Relaxed structures: P-43m Cu3NbSe4(110) on F-43m InP(110)

1 cell of Cu3NbSe4(110) on 2 of InP(110), with [001] along [001]; the film is strained by +4.7% and +4.7% in the plane and −2.8% along its normal. The learned potential PET-MAD placed the film on the substrate, for up to three pairs of terminations. DFT then relaxed up to 6 Å on each side of the interface, with the rest of the substrate held and the rest of the film rigid, and the same atoms of each slab alone.

The interface (18 Cu, 22 In, 6 Nb, 22 P and 24 Se atoms), relaxed in r2SCAN+rVV10:
92
Lattice="0 5.886 0 -8.3241 0 0 0 0 60.48" pbc="T T F"
P -6.245 4.235 7.131
P -2.083 4.235 7.131
In -4.165 5.468 7.792
In -0.003 5.468 7.792
In -6.24 2.93 9.351
In -2.079 2.93 9.351
P -8.322 1.466 9.451
P -4.16 1.466 9.451
P -6.242 4.383 11.485
P -2.08 4.383 11.485
In -8.322 5.865 11.545
In -4.16 5.865 11.545
P -4.162 1.472 13.591
P 0 1.472 13.591
In -6.243 2.943 13.591
In -2.081 2.943 13.591
In -4.162 0 15.672
In 0 0 15.672
P -6.243 4.415 15.672
P -2.081 4.415 15.672
P -4.162 1.472 17.753
P 0 1.472 17.753
In -6.243 2.943 17.753
In -2.081 2.943 17.753
In -4.162 0 19.834
In 0 0 19.834
P -6.243 4.415 19.834
P -2.081 4.415 19.834
P -4.162 1.472 21.915
P 0 1.472 21.915
In -6.243 2.943 21.915
In -2.081 2.943 21.915
P -6.247 4.4 24.011
P -2.087 4.396 24.011
In -4.162 5.875 23.976
In -0.009 5.873 23.978
P -4.158 1.496 26.057
P -0.03 1.47 26.058
In -6.273 2.922 26.114
In -2.075 2.992 26.166
In -4.071 5.546 27.768
In -0.088 5.658 27.931
P -6.24 4.355 28.223
P -2.09 4.207 28.418
Cu -6.785 3.265 30.046
Se -0.031 1.472 30.168
Nb -0.21 2.958 32.119
Se -6.539 4.407 32.129
Se -2.127 4.416 32.121
Cu -0.168 0.003 32.198
Se -4.364 1.56 33.996
Cu -2.275 2.955 34.048
Se -0.209 1.547 34.119
Cu -6.464 2.913 34.059
Cu -4.37 0.059 35.973
Nb -4.368 3.008 35.969
Se -6.357 4.445 35.971
Se -2.38 4.436 35.97
Se -4.365 1.561 37.944
Se -0.199 1.561 37.86
Cu -6.442 2.943 37.9
Cu -2.284 2.943 37.903
Cu -0.208 0.059 39.837
Nb -0.206 3.008 39.832
Se -6.542 4.436 39.833
Se -2.195 4.445 39.834
Se -4.361 1.561 41.724
Se -0.203 1.561 41.807
Cu -6.446 2.943 41.767
Cu -2.28 2.943 41.764
Cu -4.37 0.059 43.701
Nb -4.368 3.008 43.696
Se -6.357 4.445 43.698
Se -2.38 4.436 43.697
Se -0.199 1.561 45.587
Cu -6.442 2.943 45.628
Cu -2.284 2.943 45.63
Se -4.365 1.561 45.671
Cu -0.208 0.059 47.564
Nb -0.206 3.008 47.56
Se -6.542 4.436 47.561
Se -2.195 4.445 47.562
Se -4.403 1.576 49.436
Se -0.209 1.561 49.535
Cu -2.308 2.893 49.453
Cu -6.46 2.978 49.509
Se -2.328 4.435 51.343
Cu -4.334 0.038 51.363
Nb -4.377 2.987 51.436
Se -6.292 4.442 51.443
Cu -2.271 2.726 52.92
Se -4.139 1.444 53.362

The strained slab of P-43m Cu3NbSe4(110) alone (18 Cu, 6 Nb and 24 Se atoms), relaxed in r2SCAN+rVV10:
48
Lattice="0 5.886 0 -8.3241 0 0 0 0 38.4" pbc="T T F"
Se -0.009 1.466 7.606
Cu -6.485 2.8 7.984
Nb -0.215 3.001 9.537
Se -2.128 4.468 9.516
Cu -0.164 0.059 9.605
Se -6.487 4.454 9.614
Se -4.368 1.584 11.432
Se -0.235 1.591 11.543
Cu -6.478 2.928 11.502
Cu -2.29 3.01 11.452
Cu -4.371 0.082 13.409
Nb -4.369 3.03 13.404
Se -6.358 4.467 13.406
Se -2.381 4.459 13.405
Se -0.2 1.584 15.295
Cu -6.443 2.965 15.336
Cu -2.285 2.965 15.338
Se -4.365 1.584 15.379
Cu -0.209 0.082 17.272
Nb -0.207 3.03 17.268
Se -6.543 4.459 17.269
Se -2.196 4.467 17.27
Se -4.362 1.584 19.159
Se -0.203 1.584 19.243
Cu -6.447 2.965 19.202
Cu -2.28 2.965 19.199
Cu -4.371 0.082 21.136
Nb -4.369 3.03 21.131
Se -6.358 4.467 21.133
Se -2.381 4.459 21.132
Se -0.2 1.584 23.023
Se -4.365 1.584 23.106
Cu -6.443 2.965 23.063
Cu -2.285 2.965 23.066
Cu -0.209 0.082 25
Nb -0.207 3.03 24.995
Se -6.543 4.459 24.996
Se -2.196 4.467 24.997
Se -4.403 1.598 26.871
Cu -2.309 2.916 26.889
Cu -6.461 3 26.945
Se -0.21 1.583 26.97
Cu -4.335 0.06 28.798
Se -2.329 4.457 28.778
Nb -4.378 3.009 28.871
Se -6.293 4.464 28.878
Cu -2.271 2.748 30.355
Se -4.139 1.466 30.797
